Relaxed point defects in InAsCdTe (Pmn21)

Each is one defect in a periodic cell, named by the atoms that it adds and removes. Nearby atoms may have rearranged, and its site needn't be the most stable one. Unless it was free, the lattice is the bulk crystal's, which may come from another functional.

In in place of one As atom (As11Cd12In13Te12, charge -1, atomic moments summing to 0.5 μB), relaxed in r2SCAN+rVV10:
48
Lattice="0 8.9855 -6.2998 0 8.9855 6.2998 13.2014 0 0" pbc="T T T"
As 4.416 10.017 -4.564
As 8.777 10.029 -4.569
In 0.002 10.155 -4.613
In 6.598 9.881 -3.167
In 2.228 9.968 -3.085
In 10.961 10.016 -3.095
Cd 2.182 5.864 -2.99
Cd 11.017 5.887 -3.002
Cd 6.601 5.815 -2.924
Te 2.285 3.325 -1.662
Te 10.902 3.345 -1.69
Te 6.597 3.298 -1.608
Te 6.606 12.268 -1.571
Te 2.267 12.336 -1.465
Te 10.948 12.359 -1.458
As 2.229 7.925 -1.401
As 6.602 7.925 -1.421
As 10.984 7.955 -1.422
Cd 13.179 3.344 -0.093
In 13.198 17.125 -0.145
In 4.412 8.018 0.034
In 8.798 8.023 0.021
In 0 8.06 0.011
In 4.37 17.044 -0.004
In 8.818 17.05 -0.003
Cd 4.425 3.115 0.191
Cd 8.78 3.123 0.18
Cd 0.011 12.215 0.23
Cd 4.459 12.191 0.26
Cd 8.751 12.188 0.258
Te 4.454 5.603 1.547
Te 8.737 5.611 1.538
Te 0.002 14.724 1.536
Te 13.194 5.649 1.551
Te 4.422 14.68 1.595
Te 8.773 14.682 1.59
As 4.422 10.028 1.71
As 8.784 10.026 1.706
As 0.002 10.059 1.709
In 2.213 9.863 3.139
In 10.991 9.868 3.135
In 6.603 9.872 3.167
Cd 2.242 5.704 3.275
Cd 10.943 5.72 3.269
Cd 6.596 5.769 3.383
As 2.234 7.827 4.766
As 10.957 7.837 4.768
As 6.596 7.899 4.878

In in place of one Cd atom (As12Cd11In13Te12, charge +1), relaxed in r2SCAN+rVV10:
48
Lattice="0 8.9855 -6.2998 0 8.9855 6.2998 13.2014 0 0" pbc="T T T"
As 0.002 10.035 -4.601
As 4.416 10.045 -4.613
As 8.789 10.042 -4.609
In 2.243 9.946 -3.144
In 6.601 9.917 -3.136
In 10.962 9.947 -3.142
Cd 2.192 5.826 -2.984
Cd 6.598 5.816 -2.968
Cd 11.004 5.824 -2.987
Te 2.198 3.317 -1.568
Te 6.606 3.324 -1.604
Te 11.008 3.317 -1.567
Te 2.205 12.31 -1.574
Te 6.602 12.31 -1.595
Te 11.004 12.309 -1.57
As 2.205 7.933 -1.462
As 10.995 7.931 -1.463
As 6.6 7.923 -1.443
In 4.401 8.069 0.004
In 8.799 8.067 0.005
In 13.199 8.08 -0.04
In 4.406 17.017 0.01
In 8.793 17.017 0.011
In 13.2 17.014 -0.038
In 0.004 3.182 0.179
Cd 4.444 3.19 0.194
Cd 8.764 3.185 0.199
Cd 0.006 12.159 0.184
Cd 4.419 12.168 0.179
Cd 8.785 12.166 0.179
Te 4.405 5.671 1.548
Te 8.799 5.668 1.548
Te 0.001 5.654 1.556
Te -0.001 14.65 1.558
Te 4.396 14.635 1.575
Te 8.8 14.635 1.574
As 0.003 10.036 1.707
As 4.408 10.058 1.711
As 8.8 10.056 1.711
In 2.207 9.879 3.141
In 11.002 9.879 3.142
In 6.604 9.898 3.168
Cd 2.238 5.78 3.329
Cd 6.603 5.798 3.318
Cd 10.967 5.779 3.331
As 2.209 7.899 4.847
As 10.99 7.899 4.847
As 6.6 7.899 4.855

Te in place of one As atom (As23Cd24In24Te25, charge +1), relaxed in r2SCAN+rVV10:
96
Lattice="0 8.9855 -12.5997 0 -8.9855 -12.5997 -13.2014 8.9855 0" pbc="T T T"
Te -8.797 5.654 -23.634
Te -13.199 10.061 -23.501
In -2.417 0.941 -21.905
Cd -10.983 5.792 -21.874
Cd -6.598 5.804 -21.875
Te -6.608 3.322 -20.497
Te -2.204 3.351 -20.473
As -6.593 7.917 -20.351
As -2.208 -1.1 -20.315
As -10.992 7.884 -20.316
In -4.428 -0.943 -18.873
In 0.001 -0.921 -18.871
In -8.772 8.043 -18.873
Cd -8.802 3.179 -18.723
Cd -4.429 3.184 -18.714
Cd -13.199 12.163 -18.713
Te 0 -3.326 -17.343
Te -8.792 5.654 -17.335
Te -4.418 5.666 -17.344
As -8.793 1.067 -17.196
As -4.407 1.067 -17.199
As 0.001 1.074 -17.186
As -8.794 10.052 -17.198
In -10.999 0.928 -15.766
In -6.599 0.932 -15.736
In -2.207 0.932 -15.748
In -10.993 9.916 -15.747
In -6.601 9.919 -15.735
Cd -2.204 -3.166 -15.587
Cd -10.997 5.818 -15.586
Cd -6.602 5.805 -15.562
Cd -2.215 5.781 -15.599
Te -2.24 -5.666 -14.21
Te -10.962 3.32 -14.208
Te -6.587 3.324 -14.186
Te -2.194 3.324 -14.194
Te -11.004 12.309 -14.194
Te -6.612 12.31 -14.183
As -2.197 -1.064 -14.051
As -11.002 7.92 -14.05
As -2.247 7.907 -14.077
As -6.591 -1.066 -14.043
As -6.608 7.921 -14.041
In 0 7.861 -12.75
Cd -0.002 -5.608 -12.568
In -8.777 -0.957 -12.582
In -4.391 -0.923 -12.594
In 0 -0.909 -12.605
In -4.422 8.03 -12.58
In -8.809 8.061 -12.593
Cd -4.421 -5.78 -12.421
Cd -8.779 3.206 -12.424
Cd -4.389 3.184 -12.424
Cd -13.2 12.158 -12.434
Cd -8.811 12.169 -12.423
Te -4.404 -3.312 -11.043
Te 0 -3.293 -11.01
Te 0 5.647 -11.019
Te -8.796 5.672 -11.042
Te -4.404 5.654 -11.034
As -8.741 1.075 -10.924
As -4.376 1.072 -10.901
As 0.001 1.073 -10.896
As -8.823 10.056 -10.9
As -4.457 10.061 -10.921
In -6.555 0.93 -9.44
In -2.19 0.934 -9.443
In -11.009 9.92 -9.442
In -6.644 9.915 -9.439
Cd -2.223 -3.159 -9.275
In -10.779 0.939 -9.307
Cd -10.978 5.825 -9.276
Cd -6.602 5.803 -9.275
Cd -2.218 5.793 -9.274
Te -10.997 3.35 -7.876
Te -6.591 3.321 -7.897
Te -2.197 3.324 -7.884
Te -11.004 12.309 -7.882
As -6.607 7.917 -7.75
As -2.199 -1.056 -7.74
As -11.001 7.928 -7.741
In -4.399 -0.927 -6.293
In 0 -0.93 -6.294
In -8.802 8.057 -6.293
Cd -8.773 3.183 -6.116
Cd -4.398 3.178 -6.124
Cd 0 3.179 -6.122
Te 0.001 -3.322 -4.739
Te -8.782 5.663 -4.743
Te -4.408 5.652 -4.736
As -4.409 1.067 -4.596
As 0 1.065 -4.598
In -2.201 0.928 -3.167
Cd -10.985 5.78 -2.999
Cd -6.598 5.803 -2.963
As -10.954 7.907 -1.477

One interstitial Cd atom (As24Cd25In24Te24, charge +2), relaxed in r2SCAN+rVV10:
97
Lattice="0 8.9855 -12.5997 0 -8.9855 -12.5997 -13.2014 8.9855 0" pbc="T T T"
Te -8.809 5.661 -23.626
As -13.181 10.069 -23.503
In -2.183 0.94 -22.071
Cd -10.999 5.801 -21.86
Cd -6.599 5.827 -21.882
Te -6.644 3.33 -20.506
Te -2.157 3.329 -20.503
As -2.165 -1.043 -20.358
As -6.613 7.938 -20.351
As -10.992 7.912 -20.339
In -4.399 -0.995 -19.002
Cd -4.401 3.099 -18.876
In -13.178 8.039 -18.883
In -8.805 8.083 -18.885
Cd -8.829 3.193 -18.73
Cd -13.172 12.178 -18.731
Te -8.815 5.672 -17.361
Te -4.394 5.725 -17.395
Te -13.197 5.66 -17.34
As -4.399 1.002 -17.157
As -8.829 1.074 -17.214
As -13.168 10.058 -17.215
As -8.803 10.073 -17.194
Cd -4.393 3.368 -15.801
In -6.695 0.825 -15.728
In -2.1 0.82 -15.73
In -11.008 0.925 -15.735
In -10.988 9.91 -15.736
In -6.614 9.936 -15.746
Cd -2.183 -3.203 -15.578
Cd -11.001 5.819 -15.585
Cd -6.67 5.892 -15.589
Cd -2.121 5.888 -15.582
Te -2.192 -5.66 -14.184
Te -10.997 3.337 -14.213
Te -11.001 12.324 -14.213
Te -6.602 12.313 -14.186
Te -6.693 3.322 -14.138
Te -2.1 3.317 -14.135
As -6.609 -1.113 -14.008
As -2.188 -1.117 -14.011
As -10.999 7.916 -14.049
As -6.597 7.955 -14.033
As -2.2 7.955 -14.032
In -8.82 -0.946 -12.582
In -4.398 -0.92 -12.587
In -13.18 8.036 -12.583
In -8.809 8.083 -12.601
In -4.399 8.085 -12.59
In -13.19 17.068 -12.601
Cd -4.397 -5.794 -12.433
Cd -13.189 3.194 -12.432
Cd -8.807 12.182 -12.433
Cd -9.012 3.209 -12.252
Cd -4.398 3.217 -12.33
Cd -12.979 12.195 -12.246
Te -4.4 -3.313 -11.041
Te -13.191 5.657 -11.026
Te -8.788 5.709 -11.018
Te -4.401 5.7 -11.023
Te -0.009 5.71 -11.016
As -8.803 1.038 -10.877
As -4.398 1.065 -10.887
As -13.192 10.02 -10.876
As -8.817 10.07 -10.905
As -4.398 10.072 -10.891
In -6.614 9.926 -9.472
In -11.005 0.922 -9.424
In -6.599 0.961 -9.439
In -2.196 0.959 -9.44
In -10.99 9.906 -9.422
Cd -2.202 -3.162 -9.282
Cd -11 5.802 -9.263
Cd -6.593 5.799 -9.246
Cd -2.208 5.799 -9.247
Te -10.984 3.322 -7.893
Te -6.596 3.333 -7.872
Te -2.202 3.332 -7.876
Te -11.017 12.308 -7.892
As -2.183 -1.049 -7.752
As -6.632 7.944 -7.758
As -11.007 7.91 -7.737
In -4.397 -0.731 -6.395
In -8.821 8.041 -6.283
In -13.195 8.079 -6.282
Cd -8.803 3.194 -6.122
Cd -4.398 3.225 -6.111
Cd -13.198 12.176 -6.123
Te -13.181 5.668 -4.759
Te -8.8 5.664 -4.737
Te -4.399 5.702 -4.727
As -4.397 1.115 -4.569
As -13.194 10.071 -4.593
In -2.181 0.95 -3.146
Cd -10.995 5.821 -2.982
Cd -6.614 5.788 -2.975
As -11 7.918 -1.448

As in place of one Te atom (As25Cd24In24Te23, charge -1), relaxed in r2SCAN+rVV10:
96
Lattice="0 8.9855 -12.5997 0 -8.9855 -12.5997 -13.2014 8.9855 0" pbc="T T T"
Te -8.794 5.668 -23.64
As 0.001 1.138 -23.525
In -2.179 0.964 -22.041
Cd -11.003 5.814 -21.877
Cd -6.586 5.809 -21.872
Te -6.599 3.324 -20.484
Te -2.209 3.371 -20.505
As -2.2 -1.052 -20.355
As -11 7.936 -20.355
As -6.596 7.927 -20.344
In -4.399 -0.92 -18.894
In 0.001 -0.922 -18.896
In -8.801 8.065 -18.895
Cd -8.804 3.186 -18.723
Cd -4.379 3.189 -18.729
Cd -13.2 12.178 -18.745
Te -13.2 5.664 -17.339
Te -8.805 5.668 -17.343
Te -4.397 5.669 -17.336
As -8.809 1.071 -17.196
As -4.385 1.076 -17.192
As 0.001 1.082 -17.203
As -8.815 10.063 -17.194
In -6.599 0.936 -15.755
In -6.601 9.922 -15.757
In -2.187 0.916 -15.724
In -11.007 0.961 -15.729
In -11.012 9.901 -15.726
Cd -2.203 -3.177 -15.554
Cd -10.997 5.806 -15.553
Cd -6.602 5.81 -15.578
Cd -2.197 5.819 -15.565
Te -2.17 -5.656 -14.168
Te -11.03 3.328 -14.165
Te -6.608 3.326 -14.192
Te -2.201 3.332 -14.188
Te -10.998 12.317 -14.191
Te -6.592 12.312 -14.193
As -6.599 -1.059 -14.05
As -6.6 7.928 -14.052
As -2.17 -1.069 -14.021
As -11.029 7.916 -14.022
As -2.198 7.937 -14.042
In -8.797 -0.915 -12.593
In -4.385 -0.95 -12.605
In -8.814 8.037 -12.607
In -4.403 8.07 -12.594
In 0 8.099 -12.582
In -13.2 7.843 -12.468
Cd -4.386 -5.778 -12.421
Cd -8.814 3.208 -12.421
Cd -4.404 3.179 -12.423
Cd -13.199 12.151 -12.419
Cd -8.796 12.165 -12.424
Cd -0.001 -5.581 -12.29
Te 0.001 5.674 -11.053
Te -4.383 -3.311 -11.017
As -13.199 5.678 -11.032
Te -8.816 5.677 -11.02
Te -4.404 5.668 -11.041
As -8.806 1.085 -10.893
As -4.385 1.057 -10.901
As -13.2 10.01 -10.939
As -8.813 10.043 -10.901
As -4.393 10.069 -10.893
In -6.594 0.934 -9.453
In -2.171 0.916 -9.45
In -6.605 9.919 -9.454
Cd -2.009 -3.16 -9.417
In -11.021 0.968 -9.441
Cd -11.187 5.831 -9.42
In -11.026 9.903 -9.45
Cd -6.613 5.811 -9.274
Cd -2.196 5.812 -9.278
Te -6.601 3.326 -7.886
Te -2.203 3.326 -7.899
Te -10.993 3.375 -7.908
Te -10.997 12.313 -7.899
As -2.201 -1.103 -7.773
As -10.997 7.885 -7.772
As -6.602 7.927 -7.744
In -4.378 -0.927 -6.308
In 0.001 -0.914 -6.324
In -8.821 8.059 -6.306
Cd -8.821 3.19 -6.132
Cd -4.397 3.184 -6.125
Cd 0.001 3.183 -6.131
Te 0 -3.308 -4.743
Te -8.802 5.67 -4.736
Te -4.394 5.666 -4.746
As -4.39 1.069 -4.597
As 0.001 1.07 -4.6
In -2.193 0.961 -3.131
Cd -11.003 5.82 -2.965
Cd -6.597 5.811 -2.978
As -11.002 7.937 -1.441
